Relaxed crystal structures

ScNbO4 (I41md), no spin, relaxed in r2SCAN:
{"group": "I4_1md", "cell": {"a": 6.741, "c": 6.28}, "sites": [["Sc", "4a", 0, 0, 0], ["Nb", "4a", 0, 0, 0.51], ["O", "8b", 0, 0.302, 0.5096], ["O", "8b", 0, 0.3075, -0.0176]]}

Cu2O (Fm-3m), no spin, relaxed in r2SCAN:
{"group": "Fm-3m", "cell": {"a": 5.092}, "sites": [["O", "4a", 0, 0, 0], ["Cu", "8c", 0.25, 0.25, 0.25]]}
